Relaxed structures from a DFT study of an interstitial N2 molecule in amorphous In-Ga-Zn oxide (In:Ga:Zn = 4:2:3)

They can include metastable forms and reference structures, such as a clean host or a free molecule. Learned potentials proposed many of the starting structures, and made any amorphous part.

A periodic cell (Ga16In32N2O96Zn24), relaxed in r2SCAN:
170
Lattice="12.9054 0 0 0 12.9054 0 0 0 12.9054" pbc="T T T"
O 9.403 1.635 0.116
O 11.15 4.002 0.08
Ga 11.38 5.832 0.073
O 11.238 8.98 0.076
O 11.973 12.074 0.085
O 2.137 12.235 0.057
O 8.685 10.537 0.342
O 0.242 6.505 0.444
O 2.559 4.275 0.626
In 9.091 8.376 0.738
In 6.413 10.46 0.717
O 6.614 1.032 0.862
In 11.266 1.076 0.89
O 5.154 6.264 0.927
In 0.298 8.654 0.872
Zn 6.255 2.939 1.14
O 10.008 6.518 1.106
O 7.021 8.46 1.144
O 0.505 1.298 1.184
O 2.37 8.89 1.319
In 10.763 10.745 1.293
O 3.437 1.798 1.378
O 4.6 11.766 1.432
Ga 3.132 12.882 1.424
Zn 8.319 0.497 1.511
Zn 1.597 2.879 1.512
O 7.952 3.886 1.497
Zn 3.92 5.022 1.887
O 9.995 12.535 2.012
O 12.692 10.264 2.145
In 6.296 7.04 2.467
O 5.236 3.76 2.619
Zn 0.847 6.006 2.554
O 9.743 9.229 2.606
O 7.03 11.292 2.598
O 12.024 5.313 2.738
O 2.722 6.142 2.917
O 11.469 1.762 3.047
Ga 8.441 3.292 3.103
Zn 2.505 8.255 3.077
Ga 5.42 12.009 3.093
Zn 4.21 2.116 3.194
In 10.154 6.218 3.179
O 2.444 12.857 3.186
In 0.588 0.963 3.397
O 8.523 1.435 3.357
O 1.127 3.107 3.392
O 8.109 6.507 3.388
O 0.532 7.82 3.419
In 8.159 9.912 3.723
O 5.487 0.757 3.855
In 11.924 3.623 3.892
Ga 0.002 10.497 3.901
In 10.221 0.234 3.996
O 9.823 4.166 3.972
O 6.359 8.666 3.951
O 4.335 10.97 4.16
O 12.261 12.23 4.163
O 5.452 6.025 4.357
O 7.262 3.407 4.598
Zn 7.057 1.388 4.68
Ga 5.489 4.153 4.659
O 3.889 3.155 4.807
Zn 3.495 6.312 4.758
Ga 2.925 12.001 4.78
O 3.232 8.271 4.867
O 9.063 11.52 4.872
Ga 12.455 7.746 4.962
O 11.845 9.496 5.022
O 10.977 6.671 5.134
O 1.463 10.805 5.112
In 7.3 7.126 5.201
In 5.008 9.379 5.37
O 1.173 1.175 5.465
In 1.899 3.392 5.474
Zn 8.845 4.059 5.716
O 8.556 8.838 5.686
O 12.744 3.868 5.773
O 10.814 0.731 5.929
O 2.472 5.404 6.071
In 10.194 10.144 6.168
In 12.644 12.624 6.268
O 3.552 12.707 6.337
O 8.33 5.758 6.439
O 6.368 10.81 6.417
Zn 7.835 12.088 6.408
In 2.058 9.263 6.5
O 7.898 1.167 6.595
O 5.8 4.153 6.612
O 0.592 7.73 6.553
O 9.986 3.235 6.996
In 10.032 6.744 7.046
O 6.302 7.701 6.963
O 3.895 9.864 7.052
Zn 2.367 1.026 7.199
Ga 9.744 1.445 7.196
Zn 4.753 11.589 7.347
Ga 1.54 6.267 7.378
O 11.607 11.136 7.415
Zn 6.909 2.639 7.509
O 2.528 2.984 7.594
O 10.505 8.575 7.64
In 7.461 9.399 7.634
In 11.919 3.796 7.652
O 8.839 11.008 7.704
Zn 4.304 3.673 7.802
In 6.667 5.717 7.942
O 0.757 0.053 8.002
O 0.456 5.208 8.369
In 12.213 9.326 8.472
O 1.316 9.89 8.47
O 10.811 5.495 8.551
O 2.553 7.103 8.667
O 10.39 0.794 8.782
O 5.437 2.217 8.758
O 7.731 3.942 8.767
Zn 10.252 11.629 8.937
O 8.174 6.743 9.116
N 4.899 7.845 9.085
O 5.271 12.005 9.134
O 2.889 0.805 9.225
O 12.669 2.611 9.206
O 5.151 4.934 9.183
N 4.826 8.929 9.222
Zn 12.324 0.705 9.405
In 1.944 11.792 9.373
Ga 4.684 0.755 9.58
In 1.779 2.804 9.634
Zn 3.65 5.908 9.832
Ga 12.275 5.971 9.765
O 12.783 7.739 9.848
O 7.218 9.507 9.752
In 9.23 5.042 9.972
O 11.161 10.047 10.145
In 1.888 8.54 10.163
In 6.448 3.397 10.39
O 10.206 3.264 10.454
Ga 7.513 7.785 10.495
O 3.095 10.453 10.519
Zn 5.139 10.701 10.606
O 0.394 12.375 10.632
O 2.904 4.241 10.684
O 9.575 12.156 10.691
O 7.433 1.548 10.817
In 9.531 1.288 10.855
O 0.11 4.712 11.006
Zn 10.927 8.313 11.105
O 10.864 6.297 11.166
In 8.454 10.588 11.179
Ga 11.844 3.292 11.329
O 6.128 6.972 11.313
O 4.732 1.065 11.41
O 2.986 7.083 11.421
O 8.917 8.418 11.495
Zn 12.3 10.86 11.508
O 1.725 1.957 11.623
O 7.963 4.609 11.623
O 11.913 1.498 11.694
O 6.559 11.617 11.786
O 0.94 9.518 11.887
Ga 6.418 0.565 12.013
In 1.728 5.51 12.093
In 3.581 2.714 12.249
Ga 0.707 0.461 12.27
O 5.48 3.653 12.312
Zn 4.674 7.667 12.44
O 4.82 9.596 12.414
Zn 6.417 5.449 12.488
In 2.815 10.287 12.698
Zn 9.174 3.633 12.902

A periodic cell (Ga16In32N2O96Zn24), relaxed in HSE06:
170
Lattice="12.9054 0 0 0 12.9054 0 0 0 12.9054" pbc="T T T"
O 9.443 1.632 0.102
O 11.137 4.04 0.077
Ga 11.368 5.865 0.062
O 11.228 8.996 0.069
O 11.945 12.067 0.08
O 2.136 12.228 0.067
O 8.656 10.546 0.33
O 0.233 6.517 0.441
O 2.551 4.279 0.619
In 9.082 8.394 0.743
In 6.4 10.457 0.729
O 6.636 1.046 0.85
In 11.289 1.053 0.889
O 5.176 6.276 0.946
In 0.276 8.668 0.864
Zn 6.259 2.953 1.137
O 10.026 6.557 1.128
O 0.513 1.287 1.189
O 7.02 8.466 1.162
O 2.33 8.914 1.32
In 10.745 10.751 1.288
O 3.439 1.801 1.377
O 4.61 11.8 1.439
Ga 3.128 12.888 1.427
Zn 8.347 0.536 1.498
Zn 1.615 2.868 1.527
O 7.969 3.867 1.509
Zn 3.923 5.036 1.881
O 10.006 12.543 2.014
O 12.66 10.257 2.147
Zn 0.833 6.023 2.539
In 6.32 7.041 2.481
O 5.235 3.761 2.619
O 9.721 9.27 2.587
O 7.006 11.261 2.61
O 12.024 5.294 2.757
O 2.715 6.143 2.915
O 11.487 1.754 3.053
Ga 8.452 3.288 3.116
Zn 2.485 8.247 3.07
Ga 5.423 12.026 3.093
Zn 4.226 2.121 3.202
In 10.161 6.191 3.184
O 2.441 12.864 3.189
In 0.593 0.961 3.41
O 8.54 1.436 3.365
O 1.137 3.089 3.405
O 8.125 6.518 3.405
O 0.518 7.818 3.414
In 8.156 9.914 3.728
O 5.501 0.763 3.865
In 11.94 3.609 3.897
Ga 12.895 10.497 3.897
In 10.23 0.228 3.993
O 9.837 4.154 3.976
O 6.368 8.654 3.97
O 4.337 10.986 4.152
O 12.271 12.231 4.177
O 5.466 6.022 4.361
O 7.272 3.41 4.601
Zn 7.075 1.397 4.682
Ga 5.5 4.157 4.664
O 3.891 3.174 4.809
Zn 3.496 6.317 4.753
O 3.246 8.275 4.85
Ga 2.914 11.989 4.772
O 9.074 11.515 4.867
Ga 12.457 7.749 4.961
O 11.838 9.491 5.011
O 10.984 6.671 5.131
O 1.474 10.772 5.076
In 7.312 7.128 5.216
In 5.001 9.398 5.337
O 1.157 1.17 5.473
In 1.909 3.397 5.483
Zn 8.866 4.066 5.721
O 8.551 8.85 5.676
O 12.755 3.848 5.772
O 10.801 0.725 5.925
O 2.478 5.404 6.077
In 10.197 10.128 6.161
In 12.621 12.638 6.275
O 3.528 12.68 6.336
O 8.354 5.763 6.446
O 6.366 10.804 6.417
Zn 7.852 12.071 6.404
O 0.626 7.733 6.524
In 2.066 9.268 6.482
O 7.905 1.157 6.605
O 5.82 4.143 6.616
O 10.009 3.227 6.998
In 10.06 6.726 7.045
O 6.349 7.671 6.993
O 3.905 9.837 7.028
Zn 2.351 1.012 7.194
Ga 9.75 1.444 7.201
Zn 4.745 11.57 7.343
Ga 1.547 6.276 7.376
O 11.602 11.127 7.392
Zn 6.901 2.618 7.524
O 2.54 2.973 7.596
In 11.936 3.8 7.648
O 10.544 8.553 7.608
In 7.454 9.396 7.62
O 8.844 10.979 7.689
Zn 4.317 3.674 7.802
O 0.744 0.03 8
In 6.688 5.699 7.95
O 0.43 5.24 8.348
In 12.214 9.342 8.467
O 1.316 9.884 8.458
O 10.804 5.479 8.556
O 2.546 7.093 8.683
O 10.394 0.784 8.784
O 5.432 2.213 8.776
O 7.733 3.921 8.775
Zn 10.233 11.617 8.931
O 8.178 6.701 9.148
N 4.889 7.865 9.064
O 5.234 12.007 9.138
O 2.872 0.789 9.223
O 12.698 2.616 9.177
O 5.162 4.938 9.184
N 4.836 8.936 9.245
Zn 12.33 0.723 9.406
In 1.92 11.784 9.374
Ga 4.662 0.757 9.584
In 1.792 2.784 9.633
O 7.253 9.486 9.728
Zn 3.645 5.893 9.838
Ga 12.264 5.981 9.76
O 12.774 7.747 9.828
In 9.231 5.014 9.971
O 11.17 10.064 10.127
In 1.872 8.527 10.159
In 6.453 3.388 10.393
O 10.21 3.245 10.465
Ga 7.524 7.779 10.491
O 3.063 10.448 10.521
Zn 5.086 10.735 10.634
O 0.399 12.389 10.64
O 2.888 4.232 10.681
O 9.514 12.154 10.666
O 7.432 1.548 10.831
In 9.519 1.278 10.853
O 0.097 4.724 11.003
Zn 10.908 8.335 11.099
O 10.861 6.314 11.16
In 8.413 10.591 11.182
O 6.129 6.995 11.319
O 4.731 1.079 11.407
Ga 11.834 3.309 11.357
O 2.966 7.074 11.429
O 8.905 8.43 11.508
Zn 12.304 10.868 11.506
O 1.758 1.953 11.618
O 7.961 4.598 11.616
O 11.953 1.522 11.712
O 6.529 11.614 11.795
O 0.928 9.507 11.877
Ga 6.407 0.565 12.015
In 1.715 5.504 12.09
Ga 0.73 0.482 12.265
In 3.586 2.727 12.253
O 5.478 3.659 12.301
Zn 4.671 7.673 12.445
O 4.787 9.609 12.445
Zn 6.41 5.46 12.468
In 2.78 10.28 12.695
Zn 9.175 3.628 12.903
